Relaxed surfaces of CsPbIBr2 (Pnma)

Miller indices refer to the conventional cell with roughly a = 9.9 Å, b = 4.6 Å, c = 17.1 Å. A slab's termination, or an adsorbate's site, needn't be the most stable one. Unless it was free, the lattice is the bulk crystal's, which may come from another functional.

A (113) slab (32 Br, 16 Cs, 16 I and 16 Pb atoms), relaxed in r2SCAN+rVV10 with the first 47 atoms held:
80
Lattice="10.9641 0 0 -5.1254 21.3105 0 0 0 32.6793" pbc="T T F"
Pb 2.974 13.75 12.898
Cs 3.255 5.058 13.02
I -2.875 18.43 12.952
Cs -1.254 8.853 13.197
I 6.151 7.506 13.32
Br 2.99 1.412 13.358
Br 0.427 12.111 13.39
Br 1.107 20.312 13.463
Br 6.677 3.469 13.828
Br 9.92 1.059 13.934
Br 7.358 11.67 13.901
I 1.634 16.275 13.972
Cs -1.925 14.928 14.094
I -0.304 5.351 14.34
Cs 4.53 18.723 14.272
Pb 4.81 10.032 14.393
Br 2.169 8.566 14.956
Pb -1.535 20.221 15.031
Pb 7.373 1.089 15.644
Br 3.67 12.744 15.718
Pb 1.028 11.279 16.282
I 6.143 15.96 16.335
Cs 1.309 2.587 16.403
Cs 7.764 6.382 16.58
I 4.205 5.036 16.703
Br -4.082 20.251 16.741
Br -1.519 9.64 16.774
Br -0.839 17.841 16.846
Br 4.731 0.999 17.212
Br 5.411 9.199 17.284
Br 2.849 19.899 17.317
I -0.312 13.804 17.355
Cs 7.093 12.458 17.478
I 8.714 2.88 17.723
Cs 2.584 16.252 17.655
Pb 2.864 7.561 17.776
Br 0.222 6.095 18.34
Pb -3.481 17.75 18.414
Pb 0.302 19.929 19.027
Br 1.724 10.274 19.101
Pb -0.918 8.808 19.665
I 4.197 13.489 19.718
Cs 10.326 0.117 19.786
Cs 5.817 3.911 19.964
I 2.258 2.565 20.086
Br 4.936 17.781 20.124
Br 7.499 7.17 20.157
Br 5.641 13.198 8.444
I -0.776 20.948 9.43
Cs 0.781 11.78 9.716
Pb 5.124 15.849 9.719
I 8.512 9.913 9.762
Br 2.481 14.85 10.011
Br 8.213 1.329 10.363
Br -1.79 14.257 10.531
I 3.914 18.624 10.481
Cs 0.768 0.015 10.741
Cs 0.19 17.54 10.694
Br 0.863 3.529 10.753
Pb 6.983 12.306 10.864
Br 3.987 11.061 11.643
Pb 5.625 1.208 11.657
Pb 9.405 3.394 12.23
Br 5.668 15.097 12.395
Br -2.678 15.466 20.144
Br 3.51 6.565 20.63
Br 0.918 17.497 20.625
Br -2.392 19.851 20.612
Cs 5.141 9.821 20.863
I -2.317 11.294 20.856
Pb 1 5.333 20.984
I 6.812 0.394 21.141
Cs 0.609 13.749 21.063
Pb 5.522 15.464 21.771
Br 0.26 7.922 22.2
Pb -1.719 17.757 22.465
Br 3.096 15.333 23.245
Cs 3.006 18.815 23.316
Br 6.567 17.719 23.608
I -0.537 19.514 24.503

A (011) slab (24 Br, 12 Cs, 12 I and 12 Pb atoms), relaxed in r2SCAN+rVV10:
60
Lattice="9.9435 0 0 0 17.819 0 0 0 29.469" pbc="T T F"
I 2.851 5.807 7.944
I 2.12 14.716 7.944
Pb 1.462 8.217 9.157
Pb 3.509 17.126 9.157
Br 8.356 0.413 9.303
Br 6.56 9.322 9.303
Cs 0.93 3.064 9.747
Cs 4.042 11.973 9.747
Br 4.631 2.2 9.777
Br 0.341 11.109 9.777
Cs 5.776 5.969 10.375
Cs 9.139 14.879 10.375
Br 9.65 6.759 10.808
Br 5.265 15.668 10.808
Br 3.243 8.597 11.322
Br 1.728 17.507 11.322
Pb 6.611 0.865 11.481
Pb 8.305 9.774 11.481
I 8.021 3.455 12.269
I 6.894 12.364 12.269
I 3.027 4.466 12.644
I 1.945 13.375 12.644
Pb 1.556 6.979 13.548
Pb 3.416 15.889 13.548
Br 6.634 8.003 13.603
Br 8.281 16.913 13.603
Br 4.674 0.973 14.173
Br 0.298 9.882 14.173
Cs 0.891 1.767 14.317
Cs 4.081 10.677 14.317
Cs 5.863 4.747 15.152
Cs 9.052 13.657 15.152
Br 9.646 5.541 15.296
Br 5.269 14.451 15.296
Br 3.309 7.421 15.866
Pb 8.387 8.445 15.921
Br 1.663 16.33 15.866
Pb 6.528 17.354 15.921
I 7.999 2.049 16.825
I 6.916 10.958 16.825
I 3.049 3.06 17.2
I 1.922 11.969 17.2
Pb 1.639 5.65 17.988
Pb 3.333 14.559 17.988
Br 6.7 6.827 18.147
Br 8.215 15.736 18.147
Br 0.293 8.665 18.661
Br 4.679 17.575 18.661
Cs 0.804 0.545 19.094
Cs 4.168 9.454 19.094
Cs 5.901 3.451 19.722
Br 9.602 4.314 19.692
Cs 9.014 12.36 19.722
Br 5.313 13.224 19.692
Br 3.384 6.102 20.166
Br 1.588 15.011 20.166
Pb 8.481 7.207 20.312
Pb 6.434 16.117 20.312
I 7.823 0.708 21.525
I 7.092 9.617 21.525

A (213) slab (32 Br, 16 Cs, 16 I and 16 Pb atoms), relaxed in r2SCAN+rVV10 with the first 33 atoms held:
80
Lattice="13.5731 0 0 -4.1403 19.9812 0 0 0 29.5959" pbc="T T F"
Cs 0.952 8.626 12.469
Br 5.218 19.523 12.518
Br 10.503 3.897 12.662
Cs 1.196 14.794 12.711
Br 3.096 11.58 12.864
Pb 5.94 12.729 12.949
Br 8.86 13.686 13.003
Pb 6.438 0.052 13.329
I 4.857 15.542 13.441
Br 13.123 1.037 13.801
Cs 4.594 4.177 13.773
I -1.929 16.523 14.019
I 0.933 5.177 14.075
Br 3.594 0.682 14.294
Cs 7.983 17.524 14.321
I 7.72 6.159 14.654
Pb 10.279 1.667 14.765
Br 3.717 8.015 15.091
Pb 6.637 8.971 15.145
Br 9.481 10.121 15.23
Cs 11.381 6.906 15.384
Br 2.074 17.804 15.433
Br 7.359 2.177 15.576
Cs -1.948 13.075 15.625
Br -0.048 9.861 15.779
Pb 2.796 11.01 15.864
Br 5.716 11.966 15.918
Pb -0.847 18.314 16.244
I 1.713 13.823 16.355
Cs 1.45 2.457 16.688
Br 5.838 19.299 16.715
I 8.5 14.804 16.934
I 11.362 3.458 16.99
I 8.492 0.059 8.147
Cs 4.999 1.452 8.759
I 0.446 9.596 8.798
Br 9.864 11.406 9.352
Pb -0.618 12.356 9.422
Br 2.016 13.523 9.482
Cs 4.069 10.364 9.59
Cs 4.321 16.419 9.701
Br 12.434 1.189 9.835
Br 6.078 13.284 10.035
Pb 9.028 14.344 10.19
Br -1.797 15.275 10.241
Pb 9.668 1.59 10.499
I 7.921 17.19 10.476
I 4.051 6.798 10.933
Cs 7.689 6.173 10.952
I 1.23 18.332 10.982
Br 2.566 2.463 11.059
Cs -2.509 19.023 11.286
Br 6.813 2.525 11.507
I 10.953 7.819 11.644
Pb -0.078 3.234 11.884
Br 6.957 9.737 12.051
Pb 9.834 10.586 12.177
Br -0.852 11.828 12.261
Br -3.772 18.855 17.213
Cs 4.79 15.697 17.362
I 4.525 4.393 17.638
Pb 7.237 0.016 17.773
Br 0.719 6.497 17.912
Pb 3.491 7.295 17.893
Br 6.465 8.378 18.017
Cs 8.184 5.223 18.312
Cs 8.48 11.205 18.534
Br -0.673 16.315 18.543
Br 4.171 0.425 18.555
Br 10.569 8.178 18.611
Pb -0.383 9.39 18.637
Br 2.717 10.219 18.738
Pb 9.625 16.688 19.154
I -1.531 12.18 19.264
Br 2.873 17.728 19.645
Cs 11.712 0.598 19.691
I 8.138 1.813 20.031
Br 7.021 17.157 19.995
Pb 0.026 18.295 20.413
Br -2.826 18.901 20.97

A (212) slab (32 Br, 16 Cs, 16 I and 16 Pb atoms), relaxed in r2SCAN+rVV10 with the first 40 atoms held:
80
Lattice="13.5731 0 0 6.2885 18.4929 0 0 0 30.9629" pbc="T T F"
Br 12.502 0.316 12.604
Cs 7.739 5.09 13.114
Pb 9.582 0.947 13.325
I 4.078 6.126 13.254
Cs 14.769 14.169 13.54
Br 2.694 1.994 13.635
Br 12.625 11.189 13.615
I 10.864 7.186 13.671
Pb 9.781 10.041 13.712
Br 6.861 9.088 13.81
Br 8.86 13.121 14.004
Pb 5.94 12.167 14.101
I 18.43 15.022 14.143
Br 6.739 1.722 14.178
Br 16.669 11.019 14.198
Cs 14.525 8.04 14.274
Pb 13.424 2.769 14.489
I 11.644 16.083 14.56
Cs 7.983 17.118 14.7
Br 10.503 3.4 15.209
Br 15.647 17.57 15.754
Cs 4.594 3.852 16.263
I 14.506 4.887 16.403
Pb 12.727 18.201 16.474
Cs 11.625 12.93 16.689
Br 13.123 0.756 16.785
I 7.72 5.948 16.82
Br 9.481 9.951 16.765
Pb 6.637 8.803 16.862
Br 3.717 7.849 16.959
Br 5.716 11.882 17.153
Br 3.594 0.483 17.328
Br 13.525 9.781 17.348
Pb 16.369 10.929 17.251
I 15.286 13.784 17.292
Cs 11.381 6.801 17.423
Pb 10.279 1.53 17.638
I 8.5 14.844 17.709
Cs 18.412 15.88 17.849
Br 7.359 2.161 18.359
Pb 5.848 4.955 8.501
Br 3.38 6.035 9.044
I 7.342 7.125 9.803
Cs 11.135 6.08 10.117
I 14.092 8.46 10.455
Cs 18.118 15.647 10.497
Br 5.712 3.195 10.626
Br 15.616 12.412 10.57
Br 9.899 10.279 10.731
Pb 12.978 11.342 10.716
I 8.219 16.299 10.889
Cs 4.194 9.362 10.979
Br 11.846 14.2 10.996
Br 6.108 12.379 11.116
Pb 9.065 13.361 11.113
Br 9.7 3.004 11.174
I 14.915 17.268 11.303
Pb 2.776 4.076 11.542
Cs 11.4 18.238 11.539
Br 13.704 4.871 12.279
Br 12.446 16.099 18.684
Cs 1.177 2.732 19.424
Pb 9.801 16.894 19.421
I 11.235 3.702 19.66
Pb 3.513 7.609 19.85
Br 6.469 8.591 19.847
Br 16.45 17.966 19.789
Br 14.304 6.77 19.967
Cs 8.383 11.608 19.984
I 4.358 4.671 20.074
Pb 13.172 9.628 20.247
Br 16.251 10.691 20.232
Br 6.865 17.775 20.337
Br 10.534 8.558 20.393
Cs 8.032 5.323 20.466
I 12.058 12.51 20.508
Cs 15.015 14.89 20.846
I 5.235 13.845 21.16
Br 9.197 14.935 21.918
Pb 6.729 16.015 22.462

A (111) slab (24 Br, 12 Cs, 12 I and 12 Pb atoms), relaxed in r2SCAN+rVV10:
60
Lattice="10.9641 0 0 1.9462 17.7124 0 0 0 27.9508" pbc="T T F"
Br 0.719 1.691 8.471
Br 7.485 10.081 8.492
I 6.337 15.216 8.581
Cs 9.805 7.475 8.811
Br 10.125 17.273 8.914
I 6.356 6.023 9.172
Pb 5.056 8.875 9.348
Br 3.664 11.661 9.62
Cs 2.728 16.021 9.576
Pb 9.303 2.159 9.932
Cs 3.245 3.868 9.907
Br 2.231 7.643 10.087
Pb 7.482 17.516 10.094
I 10.852 13.518 10.326
Pb 12.071 10.797 10.547
Cs 7.234 12.46 11.038
I 10.717 4.696 11.227
Br 6.524 2.671 11.482
Br 2.905 0.623 11.692
Br 9.468 9.321 11.954
Br 5.371 9.087 12.224
Br 9.952 0.585 12.277
Br 8.176 16.045 12.467
I 4.248 14.226 12.68
Cs 7.676 6.239 12.811
Pb 2.727 7.838 13.206
Br 1.81 11.011 13.291
I 4.084 5.156 13.389
Cs 11.649 14.934 13.787
Pb 7.381 1.124 13.902
Pb 5.529 16.588 14.049
Cs 1.261 2.779 14.164
I 8.827 12.556 14.561
Br 11.101 6.701 14.66
Pb 10.184 9.874 14.745
Cs 5.234 11.473 15.139
I 8.662 3.486 15.271
Br 4.734 1.667 15.484
Br 7.539 8.625 15.727
Br 2.958 17.128 15.674
Br 3.442 8.392 15.997
Br 10.005 17.089 16.259
Br 6.386 15.041 16.469
I 2.194 13.016 16.723
Cs 5.676 5.252 16.913
Pb 0.839 6.915 17.404
I 2.058 4.194 17.624
Pb 5.428 0.196 17.857
Br 10.68 10.069 17.864
Cs 9.665 13.845 18.044
Pb 3.607 15.553 18.019
Br 9.246 6.052 18.331
Cs 10.182 1.691 18.375
Pb 7.854 8.838 18.603
I 6.554 11.69 18.779
Br 2.786 0.439 19.037
Cs 3.105 10.237 19.14
I 6.574 2.496 19.37
Br 5.425 7.632 19.458
Br 12.191 16.021 19.48
